Relaxed structures: Pbam Ru5Si3(010) on I41/amd NbBO4(100)

3 cells of Ru5Si3(010) on 2 of NbBO4(100), with [100] along [001]; the film is strained by +4.8% and +3.2% in the plane and −3.2% along its normal. The learned potential PET-MAD placed the film on the substrate, for up to three pairs of terminations. DFT then relaxed up to 6 Å on each side of the interface, with the rest of the substrate held and the rest of the film rigid, and the same atoms of each slab alone.

The interface (24 B, 24 Nb, 96 O, 45 Ru and 27 Si atoms), relaxed in r2SCAN+rVV10:
216
Lattice="5.4821 0 0 0 12.4323 0 0 0 44.8" pbc="T T F"
O 5.195 0 6.559
O 4.399 3.107 6.559
O 5.195 6.216 6.559
O 4.399 9.323 6.559
O 3.123 1.085 7.509
O 0.99 2.02 7.508
B 5.462 3.105 7.527
O 0.988 4.192 7.506
O 3.123 5.128 7.506
B 4.133 6.214 7.528
O 3.123 7.301 7.509
O 0.99 8.236 7.508
B 5.462 9.321 7.527
O 0.988 10.409 7.506
O 3.123 11.344 7.506
B 4.133 12.43 7.528
Nb 2.829 3.107 7.682
Nb 1.283 6.213 7.681
Nb 2.829 9.323 7.682
Nb 1.283 12.429 7.681
O 4.579 3.106 8.786
O 5.015 6.214 8.785
O 4.579 9.322 8.786
O 5.015 12.43 8.785
O 2.346 3.109 9.641
O 1.768 6.215 9.642
O 2.346 9.325 9.641
O 1.768 12.431 9.642
B 2.736 -0.001 10.763
Nb 5.471 0 10.759
O 3.688 1.111 10.768
O 0.425 1.996 10.768
B 1.376 3.107 10.764
Nb 4.123 3.108 10.76
O 0.425 4.22 10.769
O 3.688 5.104 10.769
B 2.736 6.215 10.763
Nb 5.471 6.216 10.759
O 3.688 7.328 10.768
O 0.425 8.212 10.768
B 1.376 9.323 10.764
Nb 4.123 9.324 10.76
O 0.425 10.436 10.769
O 3.688 11.32 10.769
O 1.783 0 11.871
O 2.329 3.108 11.871
O 1.783 6.216 11.871
O 2.329 9.324 11.871
O 5.07 0 12.756
O 4.524 3.108 12.756
O 5.07 6.216 12.756
O 4.524 9.324 12.756
Nb 1.371 0 13.868
B 4.112 0 13.868
O 3.153 1.111 13.868
O 0.958 1.997 13.868
B 0 3.108 13.868
Nb 2.741 3.108 13.868
O 0.958 4.219 13.868
O 3.153 5.105 13.868
Nb 1.371 6.216 13.868
B 4.112 6.216 13.868
O 3.153 7.327 13.868
O 0.958 8.213 13.868
B 0 9.324 13.868
Nb 2.741 9.324 13.868
O 0.958 10.435 13.868
O 3.153 11.321 13.868
O 5.07 0 14.979
O 4.524 3.108 14.979
O 5.07 6.216 14.979
O 4.524 9.324 14.979
O 1.783 0 15.864
O 2.329 3.108 15.864
O 1.783 6.216 15.864
O 2.329 9.324 15.864
Nb 0 0 16.976
B 2.741 0 16.976
O 3.7 1.111 16.976
O 0.412 1.997 16.976
B 1.371 3.108 16.976
Nb 4.112 3.108 16.976
O 0.412 4.219 16.976
O 3.7 5.105 16.976
Nb 0 6.216 16.976
B 2.741 6.216 16.976
O 3.7 7.327 16.976
O 0.412 8.213 16.976
B 1.371 9.324 16.976
Nb 4.112 9.324 16.976
O 0.412 10.435 16.976
O 3.7 11.321 16.976
O 1.783 0 18.087
O 2.329 3.108 18.087
O 1.783 6.216 18.087
O 2.329 9.324 18.087
O 5.07 0 18.973
O 4.524 3.108 18.973
O 5.07 6.216 18.973
O 4.524 9.324 18.973
O 3.134 1.111 20.035
Nb 1.368 0.004 20.074
B 4.096 0.016 20.064
O 0.954 2.006 20.113
Nb 2.74 3.107 20.091
B 5.462 3.11 20.107
O 0.954 4.215 20.111
O 3.141 5.105 20.082
Nb 1.365 6.216 20.092
B 4.106 6.21 20.082
O 3.146 7.317 20.081
O 0.964 8.214 20.092
Nb 2.756 9.323 20.09
B 5.478 9.321 20.093
O 0.956 10.442 20.109
O 3.152 11.33 20.081
O 5.027 0.07 21.191
O 4.47 3.084 21.183
O 5.046 6.198 21.198
O 4.517 9.307 21.175
O 1.825 0.064 22.078
O 1.808 6.196 22.128
O 2.344 9.31 22.106
O 2.383 3.06 22.174
O 0.357 4.218 22.853
O 0.384 2.017 23.146
B 1.294 3.161 23.107
O 0.405 8.187 23.108
B 1.337 9.3 23.108
O 0.404 10.429 23.118
Nb 5.481 12.409 23.142
B 2.722 6.235 23.231
Nb 5.458 6.203 23.201
O 3.682 11.319 23.156
B 2.731 12.393 23.199
Nb 4.118 3.094 23.296
O 3.664 7.304 23.256
Nb 4.109 9.322 23.252
O 3.674 5.108 23.424
O 3.668 1.091 23.512
O 1.762 12.332 24.287
O 1.976 3.378 24.421
O 1.733 6.127 24.39
O 2.15 9.293 24.384
Si 1.428 4.729 25.445
Ru 4.494 4.82 25.481
Ru 4.391 0.655 25.594
Si 1.199 0.363 25.788
Ru 4.195 9.071 25.771
Si 1.152 9.188 25.782
Ru 0.757 2.66 26.408
Ru 0.737 6.922 26.371
Si 3.843 2.739 26.851
Si 3.823 6.844 26.914
Si 3.498 11.144 26.855
Ru 0.388 11.008 27.033
Ru 2.478 4.787 27.538
Ru 2.442 0.715 27.699
Ru 2.431 8.915 27.752
Ru 5.196 4.79 28.036
Ru 5.192 0.938 28.161
Ru 5.215 8.632 28.196
Si 1.091 2.833 28.808
Si 1.079 6.733 28.8
Si 1.124 11.031 29.171
Ru 3.548 11.026 29.242
Ru 3.42 2.799 29.292
Ru 3.404 6.792 29.302
Ru 1.672 0.662 30.298
Si 4.36 0.663 30.302
Ru 1.557 4.798 30.252
Si 4.485 4.797 30.304
Si 4.331 8.935 30.301
Ru 1.681 8.97 30.318
Ru 5.322 2.725 31.291
Ru 5.322 6.869 31.291
Ru 5.322 11.013 31.291
Si 2.28 2.737 31.59
Si 2.28 6.881 31.59
Si 2.28 11.025 31.59
Ru 3.505 0.652 32.436
Ru 3.505 4.796 32.436
Ru 3.505 8.941 32.436
Ru 0.764 0.652 32.863
Ru 0.764 4.796 32.863
Ru 0.764 8.941 32.863
Si 5.023 2.732 33.708
Si 5.023 6.876 33.708
Si 5.023 11.02 33.708
Ru 2.569 2.725 33.957
Ru 2.569 6.869 33.957
Ru 2.569 11.013 33.957
Si 1.699 0.654 35.009
Si 1.699 4.799 35.009
Si 1.699 8.943 35.009
Ru 4.329 0.657 35.09
Ru 4.329 4.801 35.09
Ru 4.329 8.945 35.09
Ru 0.682 2.726 35.964
Ru 0.682 6.87 35.964
Ru 0.682 11.014 35.964
Si 3.593 2.729 36.143
Si 3.593 6.873 36.143
Si 3.593 11.017 36.143
Ru 2.361 0.657 37.259
Ru 2.361 4.801 37.259
Ru 2.361 8.945 37.259
Ru 5.248 0.653 37.616
Ru 5.248 4.797 37.616
Ru 5.248 8.941 37.616
Si 1.52 2.729 38.228
Si 1.52 6.873 38.228
Si 1.52 11.017 38.228
Ru 4.246 2.725 38.301
Ru 4.246 6.869 38.301
Ru 4.246 11.013 38.301

The strained slab of Pbam Ru5Si3(010) alone (45 Ru and 27 Si atoms), relaxed in r2SCAN+rVV10:
72
Lattice="5.4821 0 0 0 12.4323 0 0 0 25.92" pbc="T T F"
Si 1.466 4.804 6.627
Si 1.368 0.63 6.657
Ru 4.34 0.659 6.68
Ru 4.323 4.798 6.682
Ru 4.342 8.938 6.677
Si 1.359 8.96 6.66
Ru 0.777 2.739 7.493
Ru 0.754 6.855 7.503
Ru 0.667 11.015 7.553
Si 3.787 11.012 7.848
Si 3.903 2.728 7.886
Si 3.881 6.871 7.882
Ru 2.52 0.638 8.694
Ru 2.531 4.802 8.711
Ru 2.518 8.949 8.692
Ru 5.272 0.693 9.158
Ru 5.279 4.791 9.154
Ru 5.27 8.909 9.16
Si 1.088 2.732 9.902
Si 1.087 6.866 9.906
Si 1.081 11.016 9.928
Ru 3.488 2.724 10.247
Ru 3.502 11.012 10.243
Ru 3.491 6.87 10.25
Si 4.418 0.648 11.31
Ru 1.678 0.653 11.303
Ru 1.676 4.802 11.307
Si 4.405 4.794 11.302
Ru 1.679 8.949 11.302
Si 4.419 8.942 11.311
Ru 5.337 2.721 12.292
Ru 5.337 6.865 12.292
Ru 5.337 11.009 12.292
Si 2.296 2.733 12.591
Si 2.296 6.877 12.591
Si 2.296 11.021 12.591
Ru 3.52 0.648 13.436
Ru 3.52 4.792 13.436
Ru 3.52 8.936 13.436
Ru 0.779 0.648 13.863
Ru 0.779 4.792 13.863
Ru 0.779 8.936 13.863
Si 5.038 2.728 14.708
Si 5.038 6.872 14.708
Si 5.038 11.016 14.708
Ru 2.584 2.72 14.958
Ru 2.584 6.864 14.958
Ru 2.584 11.009 14.958
Si 1.714 0.65 16.01
Si 1.714 4.794 16.01
Si 1.714 8.938 16.01
Ru 4.344 0.652 16.091
Ru 4.344 4.796 16.091
Ru 4.344 8.941 16.091
Ru 0.697 2.722 16.965
Ru 0.697 6.866 16.965
Ru 0.697 11.01 16.965
Si 3.609 2.725 17.143
Si 3.609 6.869 17.143
Si 3.609 11.013 17.143
Ru 2.376 0.653 18.259
Ru 2.376 4.797 18.259
Ru 2.376 8.941 18.259
Ru 5.264 0.649 18.617
Ru 5.264 4.793 18.617
Ru 5.264 8.937 18.617
Si 1.535 2.725 19.229
Si 1.535 6.869 19.229
Si 1.535 11.013 19.229
Ru 4.261 2.721 19.302
Ru 4.261 6.865 19.302
Ru 4.261 11.009 19.302

The interface (24 B, 24 Nb, 96 O, 45 Ru and 27 Si atoms), relaxed in r2SCAN+rVV10:
216
Lattice="5.4821 0 0 0 12.4323 0 0 0 46.08" pbc="T T F"
O 5.195 0 7.105
O 4.399 3.107 7.105
O 5.195 6.216 7.105
O 4.399 9.323 7.105
O 3.123 1.085 8.055
O 0.99 2.02 8.055
B 5.462 3.105 8.073
O 0.988 4.192 8.053
O 3.123 5.128 8.053
B 4.133 6.214 8.074
O 3.123 7.301 8.055
O 0.99 8.236 8.055
B 5.462 9.321 8.073
O 0.988 10.409 8.053
O 3.123 11.344 8.053
B 4.133 12.43 8.074
Nb 2.829 3.107 8.228
Nb 1.283 6.213 8.228
Nb 2.829 9.323 8.228
Nb 1.283 12.429 8.228
O 4.579 3.106 9.333
O 5.015 6.214 9.331
O 4.579 9.322 9.333
O 5.015 12.43 9.331
O 2.346 3.109 10.188
O 1.768 6.215 10.188
O 2.346 9.325 10.188
O 1.768 12.431 10.188
B 2.736 -0.001 11.31
Nb 5.471 0 11.306
O 3.688 1.111 11.314
O 0.425 1.996 11.315
B 1.376 3.107 11.31
Nb 4.123 3.108 11.306
O 0.425 4.22 11.315
O 3.688 5.104 11.315
B 2.736 6.215 11.31
Nb 5.471 6.216 11.306
O 3.688 7.328 11.314
O 0.425 8.212 11.315
B 1.376 9.323 11.31
Nb 4.123 9.324 11.306
O 0.425 10.436 11.315
O 3.688 11.32 11.315
O 1.783 0 12.417
O 2.329 3.108 12.417
O 1.783 6.216 12.417
O 2.329 9.324 12.417
O 5.07 0 13.303
O 4.524 3.108 13.303
O 5.07 6.216 13.303
O 4.524 9.324 13.303
Nb 1.371 0 14.414
B 4.112 0 14.414
O 3.153 1.111 14.414
O 0.958 1.997 14.414
B 0 3.108 14.414
Nb 2.741 3.108 14.414
O 0.958 4.219 14.414
O 3.153 5.105 14.414
Nb 1.371 6.216 14.414
B 4.112 6.216 14.414
O 3.153 7.327 14.414
O 0.958 8.213 14.414
B 0 9.324 14.414
Nb 2.741 9.324 14.414
O 0.958 10.435 14.414
O 3.153 11.321 14.414
O 5.07 0 15.525
O 4.524 3.108 15.525
O 5.07 6.216 15.525
O 4.524 9.324 15.525
O 1.783 0 16.411
O 2.329 3.108 16.411
O 1.783 6.216 16.411
O 2.329 9.324 16.411
Nb 0 0 17.522
B 2.741 0 17.522
O 3.7 1.111 17.522
O 0.412 1.997 17.522
B 1.371 3.108 17.522
Nb 4.112 3.108 17.522
O 0.412 4.219 17.522
O 3.7 5.105 17.522
Nb 0 6.216 17.522
B 2.741 6.216 17.522
O 3.7 7.327 17.522
O 0.412 8.213 17.522
B 1.371 9.324 17.522
Nb 4.112 9.324 17.522
O 0.412 10.435 17.522
O 3.7 11.321 17.522
O 1.783 0 18.633
O 2.329 3.108 18.633
O 1.783 6.216 18.633
O 2.329 9.324 18.633
O 5.07 0 19.519
O 4.524 3.108 19.519
O 5.07 6.216 19.519
O 4.524 9.324 19.519
Nb 1.363 0 20.628
B 4.112 0 20.634
O 3.153 1.11 20.631
O 0.962 2.002 20.62
B 0.001 3.104 20.629
Nb 2.742 3.102 20.635
O 0.959 4.221 20.636
O 3.16 5.102 20.618
Nb 1.381 6.216 20.623
B 4.114 6.216 20.619
O 3.159 7.33 20.618
O 0.959 8.211 20.637
B 0.001 9.328 20.629
Nb 2.742 9.33 20.635
O 0.962 10.43 20.62
O 3.153 11.322 20.631
O 5.073 0 21.738
O 4.537 3.086 21.747
O 5.059 6.215 21.736
O 4.537 9.347 21.747
O 1.767 0 22.615
O 1.886 6.214 22.627
O 2.296 3.087 22.651
O 2.296 9.345 22.651
B 2.727 0 23.733
O 3.684 1.096 23.742
Nb 4.087 3.115 23.746
Nb 0.099 6.216 23.692
Nb 4.087 9.316 23.746
O 3.684 11.336 23.742
Nb 0.014 -0.001 23.762
B 1.358 3.102 23.762
O 0.45 4.225 23.758
B 2.802 6.216 23.76
O 0.45 8.207 23.758
B 1.358 9.33 23.762
O 0.367 2.019 23.896
O 3.743 5.103 23.868
O 3.742 7.33 23.861
O 0.367 10.412 23.895
O 1.704 -0.001 24.799
O 2.3 3.017 24.886
O 1.853 6.217 24.861
O 2.3 9.414 24.886
Ru 5.112 2.268 26.188
Ru 4.64 6.214 26.167
Ru 5.113 10.161 26.191
Si 2.698 2.324 26.415
Si 2.699 10.107 26.415
Si 2.188 6.212 26.545
Ru 0.909 12.43 26.742
Ru 0.652 4.362 27.228
Ru 0.643 8.06 27.223
Ru 3.516 -0.001 27.402
Ru 3.429 4.268 27.602
Ru 3.422 8.159 27.601
Si 4.691 2.014 28.477
Ru 1.687 2.066 28.517
Ru 1.686 10.363 28.516
Si 4.689 10.415 28.478
Si 4.825 6.213 28.578
Ru 1.694 6.214 28.919
Si 2.55 12.429 29.569
Ru 5.434 12.431 29.619
Si 2.647 4.017 29.727
Ru 5.402 4.055 29.693
Si 2.646 8.413 29.727
Ru 5.402 8.374 29.691
Ru 3.55 2.01 30.675
Ru 3.602 6.214 30.71
Ru 3.55 10.418 30.675
Si 0.528 2.028 31.029
Si 0.528 10.401 31.029
Si 0.496 6.214 31.087
Ru 1.792 4.141 31.842
Ru 1.792 8.285 31.842
Ru 1.792 12.429 31.842
Ru 4.533 4.141 32.27
Ru 4.533 8.285 32.27
Ru 4.533 12.429 32.27
Si 3.31 2.076 33.114
Si 3.31 6.221 33.114
Si 3.31 10.365 33.114
Ru 0.867 2.07 33.414
Ru 0.867 6.214 33.414
Ru 0.867 10.358 33.414
Ru 2.676 0.003 34.401
Si 5.397 0 34.393
Ru 2.676 4.147 34.401
Si 5.397 4.144 34.393
Ru 2.676 8.291 34.401
Si 5.397 8.288 34.393
Ru 4.472 2.073 35.419
Ru 4.472 6.217 35.419
Ru 4.472 10.361 35.419
Si 2.05 2.074 35.732
Si 2.05 6.218 35.732
Si 2.05 10.362 35.732
Ru 0.792 -0.001 36.518
Ru 0.792 4.143 36.518
Ru 0.792 8.287 36.518
Ru 3.52 4.142 36.985
Ru 3.52 8.286 36.985
Ru 3.52 12.431 36.985
Si 4.848 2.076 37.795
Si 4.848 6.22 37.795
Si 4.848 10.364 37.795
Ru 1.773 2.073 38.112
Ru 1.773 6.217 38.112
Ru 1.773 10.361 38.112
Si 2.342 0.004 39.023
Ru 5.346 0.006 38.999
Si 2.342 4.148 39.023
Ru 5.346 4.15 38.999
Si 2.342 8.293 39.023
Ru 5.346 8.294 38.999

The strained slab of Pbam Ru5Si3(010) alone (45 Ru and 27 Si atoms), relaxed in r2SCAN+rVV10:
72
Lattice="5.4821 0 0 0 12.4323 0 0 0 25.92" pbc="T T F"
Ru 5.35 2.066 6.658
Ru 5.348 6.213 6.658
Ru 5.324 10.356 6.653
Si 2.564 2.067 6.755
Si 2.564 6.213 6.756
Si 2.547 10.356 6.755
Ru 0.917 4.14 7.397
Ru 0.907 8.29 7.398
Ru 0.907 12.421 7.398
Ru 3.503 4.14 7.708
Ru 3.493 8.287 7.707
Ru 3.493 12.426 7.707
Si 4.706 2.069 8.826
Si 4.706 6.212 8.826
Si 4.721 10.357 8.832
Ru 1.771 2.068 9.017
Ru 1.772 6.212 9.018
Ru 1.781 10.355 9.028
Ru 5.441 -0.001 9.889
Ru 5.445 4.14 9.888
Ru 5.44 8.281 9.889
Si 2.795 4.139 9.95
Si 2.804 8.283 9.953
Si 2.803 12.429 9.953
Ru 3.645 2.068 11.004
Ru 3.646 6.211 11.004
Ru 3.653 10.356 11.009
Si 0.592 2.069 11.328
Si 0.592 6.212 11.328
Si 0.597 10.357 11.328
Ru 1.868 4.139 12.118
Ru 1.868 8.283 12.118
Ru 1.868 12.427 12.118
Ru 4.609 4.139 12.545
Ru 4.609 8.283 12.545
Ru 4.609 12.427 12.545
Si 3.385 2.075 13.39
Si 3.385 6.219 13.39
Si 3.385 10.363 13.39
Ru 0.942 2.068 13.689
Ru 0.942 6.212 13.689
Ru 0.942 10.356 13.689
Ru 2.752 0.001 14.677
Ru 2.752 4.146 14.677
Si 5.473 4.142 14.669
Ru 2.752 8.29 14.677
Si 5.473 8.286 14.669
Si 5.473 12.43 14.669
Ru 4.547 2.071 15.695
Ru 4.547 6.215 15.695
Ru 4.547 10.359 15.695
Si 2.126 2.072 16.007
Si 2.126 6.216 16.007
Si 2.126 10.36 16.007
Ru 0.867 4.141 16.793
Ru 0.867 8.285 16.793
Ru 0.867 12.429 16.793
Ru 3.595 4.14 17.261
Ru 3.595 8.284 17.261
Ru 3.595 12.429 17.261
Si 4.924 2.074 18.07
Si 4.924 6.218 18.07
Si 4.924 10.362 18.07
Ru 1.849 2.071 18.387
Ru 1.849 6.215 18.387
Ru 1.849 10.36 18.387
Si 2.418 0.002 19.298
Ru 5.422 0.004 19.274
Si 2.418 4.146 19.298
Ru 5.422 4.148 19.274
Si 2.418 8.291 19.298
Ru 5.422 8.292 19.274

The interface (24 B, 24 Nb, 96 O, 45 Ru and 27 Si atoms), relaxed in r2SCAN+rVV10:
216
Lattice="5.4821 0 0 0 12.4323 0 0 0 44.8" pbc="T T F"
O 5.195 0 6.512
O 4.399 3.107 6.513
O 5.195 6.216 6.512
O 4.399 9.323 6.513
O 3.123 1.085 7.462
O 0.99 2.02 7.462
B 5.462 3.105 7.481
O 0.988 4.192 7.46
O 3.123 5.128 7.46
B 4.133 6.214 7.481
O 3.123 7.301 7.462
O 0.99 8.236 7.462
B 5.462 9.321 7.481
O 0.988 10.409 7.46
O 3.123 11.344 7.46
B 4.133 12.43 7.481
Nb 2.829 3.107 7.635
Nb 1.283 6.213 7.635
Nb 2.829 9.323 7.635
Nb 1.283 12.429 7.635
O 4.579 3.106 8.74
O 5.015 6.214 8.738
O 4.579 9.322 8.74
O 5.015 12.43 8.738
O 2.346 3.109 9.595
O 1.768 6.215 9.595
O 2.346 9.325 9.595
O 1.768 12.431 9.595
B 2.736 -0.001 10.717
Nb 5.471 0 10.713
O 3.688 1.111 10.721
O 0.425 1.996 10.722
B 1.376 3.107 10.717
Nb 4.123 3.108 10.713
O 0.425 4.22 10.722
O 3.688 5.104 10.722
B 2.736 6.215 10.717
Nb 5.471 6.216 10.713
O 3.688 7.328 10.721
O 0.425 8.212 10.722
B 1.376 9.323 10.717
Nb 4.123 9.324 10.713
O 0.425 10.436 10.722
O 3.688 11.32 10.722
O 1.783 0 11.824
O 2.329 3.108 11.824
O 1.783 6.216 11.824
O 2.329 9.324 11.824
O 5.07 0 12.71
O 4.524 3.108 12.71
O 5.07 6.216 12.71
O 4.524 9.324 12.71
Nb 1.371 0 13.821
B 4.112 0 13.821
O 3.153 1.111 13.821
O 0.958 1.997 13.821
B 0 3.108 13.821
Nb 2.741 3.108 13.821
O 0.958 4.219 13.821
O 3.153 5.105 13.821
Nb 1.371 6.216 13.821
B 4.112 6.216 13.821
O 3.153 7.327 13.821
O 0.958 8.213 13.821
B 0 9.324 13.821
Nb 2.741 9.324 13.821
O 0.958 10.435 13.821
O 3.153 11.321 13.821
O 5.07 0 14.932
O 4.524 3.108 14.932
O 5.07 6.216 14.932
O 4.524 9.324 14.932
O 1.783 0 15.818
O 2.329 3.108 15.818
O 1.783 6.216 15.818
O 2.329 9.324 15.818
Nb 0 0 16.929
B 2.741 0 16.929
O 3.7 1.111 16.929
O 0.412 1.997 16.929
B 1.371 3.108 16.929
Nb 4.112 3.108 16.929
O 0.412 4.219 16.929
O 3.7 5.105 16.929
Nb 0 6.216 16.929
B 2.741 6.216 16.929
O 3.7 7.327 16.929
O 0.412 8.213 16.929
B 1.371 9.324 16.929
Nb 4.112 9.324 16.929
O 0.412 10.435 16.929
O 3.7 11.321 16.929
O 1.783 0 18.04
O 2.329 3.108 18.04
O 1.783 6.216 18.04
O 2.329 9.324 18.04
O 5.07 0 18.926
O 4.524 3.108 18.926
O 5.07 6.216 18.926
O 4.524 9.324 18.926
B 4.1 0.001 20.028
O 3.145 1.112 20.042
Nb 2.735 3.11 20.028
B 5.474 3.109 20.044
O 0.952 4.217 20.038
O 3.138 5.106 19.998
Nb 1.369 6.217 20.035
B 4.101 6.202 20.028
O 3.153 7.316 20.043
O 0.963 10.426 20.044
O 3.147 11.329 20.017
Nb 1.364 12.419 20.031
O 0.952 2 20.059
O 0.952 8.202 20.073
Nb 2.76 9.323 20.059
B 5.468 9.324 20.061
O 4.489 3.144 21.135
O 4.508 9.338 21.146
O 5.054 12.42 21.138
O 5.034 6.153 21.163
O 1.777 12.376 22.035
O 2.351 3.211 22.055
O 1.819 6.161 22.057
O 2.339 9.338 22.073
O 0.38 1.99 22.848
B 2.731 0.029 23.117
Nb 5.454 0.02 23.114
O 3.677 1.124 23.051
B 1.321 3.066 23.054
Nb 0.006 6.233 23.129
O 0.397 8.215 23.117
B 1.322 9.357 23.069
O 0.375 10.47 23.089
Nb 4.097 3.087 23.166
O 0.383 4.178 23.176
B 2.752 6.208 23.171
O 3.679 7.314 23.183
O 3.678 11.372 23.249
Nb 4.09 9.336 23.302
O 3.696 5.089 23.398
O 1.779 0.193 24.267
O 2.14 2.812 24.267
O 1.786 6.194 24.273
O 2.146 9.423 24.302
Si 1.525 1.55 25.358
Si 1.278 9.631 25.737
Ru 4.645 1.517 25.805
Ru 4.446 5.641 25.76
Si 1.264 5.678 25.776
Ru 4.405 9.512 25.911
Si 3.605 11.779 26.638
Si 3.463 3.568 26.676
Ru 0.684 11.757 26.738
Ru 0.743 3.542 26.753
Si 3.289 7.57 26.78
Ru 0.72 7.656 26.9
Ru 2.526 1.417 27.53
Ru 2.474 5.558 27.83
Ru 2.509 9.773 27.772
Si 0.156 1.425 28.112
Si 5.47 5.561 28.062
Si 0.123 9.8 28.167
Ru 4.352 3.484 28.839
Ru 4.332 7.709 28.888
Ru 4.334 11.827 28.861
Ru 1.607 3.378 29.309
Ru 1.588 11.876 29.306
Ru 1.608 7.714 29.369
Si 2.87 1.429 30.107
Si 2.827 5.583 30.236
Si 2.833 9.761 30.206
Ru 5.279 5.581 30.434
Ru 5.255 1.442 30.485
Ru 5.265 9.76 30.493
Si 0.703 3.52 31.478
Ru 3.448 3.525 31.48
Si 0.703 7.664 31.478
Ru 3.448 7.669 31.48
Si 0.703 11.808 31.478
Ru 3.448 11.813 31.48
Ru 1.646 1.433 32.485
Ru 1.646 5.577 32.485
Ru 1.646 9.721 32.485
Si 4.087 1.445 32.784
Si 4.087 5.589 32.784
Si 4.087 9.733 32.784
Ru 5.312 3.505 33.629
Ru 5.312 7.649 33.629
Ru 5.312 11.793 33.629
Ru 2.59 3.508 34.102
Ru 2.59 7.652 34.102
Ru 2.59 11.797 34.102
Si 1.343 1.438 34.89
Si 1.343 5.583 34.89
Si 1.343 9.727 34.89
Ru 4.343 1.433 35.223
Ru 4.343 5.577 35.223
Ru 4.343 9.721 35.223
Ru 0.661 3.512 36.127
Ru 0.661 7.656 36.127
Ru 0.661 11.8 36.127
Si 3.637 3.503 36.202
Si 3.637 7.647 36.202
Si 3.637 11.791 36.202
Ru 2.387 1.435 37.317
Ru 2.387 5.579 37.317
Ru 2.387 9.723 37.317
Si 5.433 1.44 37.605
Si 5.433 5.585 37.605
Si 5.433 9.729 37.605
Ru 4.465 3.512 38.343
Ru 4.465 7.657 38.343
Ru 4.465 11.801 38.343
Ru 1.666 3.501 38.417
Ru 1.666 7.645 38.417
Ru 1.666 11.789 38.417

The strained slab of Pbam Ru5Si3(010) alone (45 Ru and 27 Si atoms), relaxed in r2SCAN+rVV10:
72
Lattice="5.4821 0 0 0 12.4323 0 0 0 25.92" pbc="T T F"
Si 1.317 1.398 6.593
Si 1.32 5.542 6.592
Si 1.346 9.686 6.591
Ru 4.416 9.685 6.898
Ru 4.427 1.373 6.951
Ru 4.428 5.57 6.95
Si 3.313 3.471 7.557
Si 3.288 7.644 7.571
Si 3.291 11.729 7.571
Ru 0.808 3.471 7.656
Ru 0.811 7.62 7.66
Ru 0.811 11.753 7.66
Ru 2.479 1.402 8.755
Ru 2.479 5.538 8.757
Ru 2.472 9.687 8.792
Si 0.077 1.399 9.047
Si 0.077 5.542 9.047
Si 0.05 9.685 9.014
Ru 4.301 3.47 9.735
Ru 4.302 7.605 9.734
Ru 4.303 11.767 9.734
Ru 1.535 3.469 10.238
Ru 1.537 7.585 10.243
Ru 1.537 11.787 10.243
Si 2.789 1.403 11.132
Si 2.789 5.539 11.133
Si 2.791 9.688 11.15
Ru 5.2 1.403 11.388
Ru 5.201 5.538 11.387
Ru 5.209 9.687 11.367
Si 0.649 3.469 12.391
Ru 3.394 3.474 12.393
Si 0.649 7.613 12.391
Ru 3.394 7.618 12.393
Si 0.649 11.757 12.391
Ru 3.394 11.762 12.393
Ru 1.593 1.382 13.398
Ru 1.593 5.526 13.398
Ru 1.593 9.67 13.398
Si 4.034 1.393 13.697
Si 4.034 5.537 13.697
Si 4.034 9.682 13.697
Ru 5.258 3.453 14.542
Ru 5.258 7.597 14.542
Ru 5.258 11.741 14.542
Ru 2.537 3.457 15.014
Ru 2.537 7.601 15.014
Ru 2.537 11.745 15.014
Si 1.289 1.387 15.803
Si 1.289 5.531 15.803
Si 1.289 9.675 15.803
Ru 4.29 1.381 16.136
Ru 4.29 5.526 16.136
Ru 4.29 9.67 16.136
Ru 0.608 3.461 17.04
Ru 0.608 7.605 17.04
Ru 0.608 11.749 17.04
Si 3.584 3.452 17.115
Si 3.584 7.596 17.115
Si 3.584 11.74 17.115
Ru 2.333 1.383 18.23
Ru 2.333 5.527 18.23
Ru 2.333 9.671 18.23
Si 5.38 1.389 18.518
Si 5.38 5.533 18.518
Si 5.38 9.677 18.518
Ru 1.612 3.449 19.33
Ru 4.411 3.461 19.256
Ru 1.612 7.593 19.33
Ru 4.411 7.605 19.256
Ru 1.612 11.737 19.33
Ru 4.411 11.749 19.256
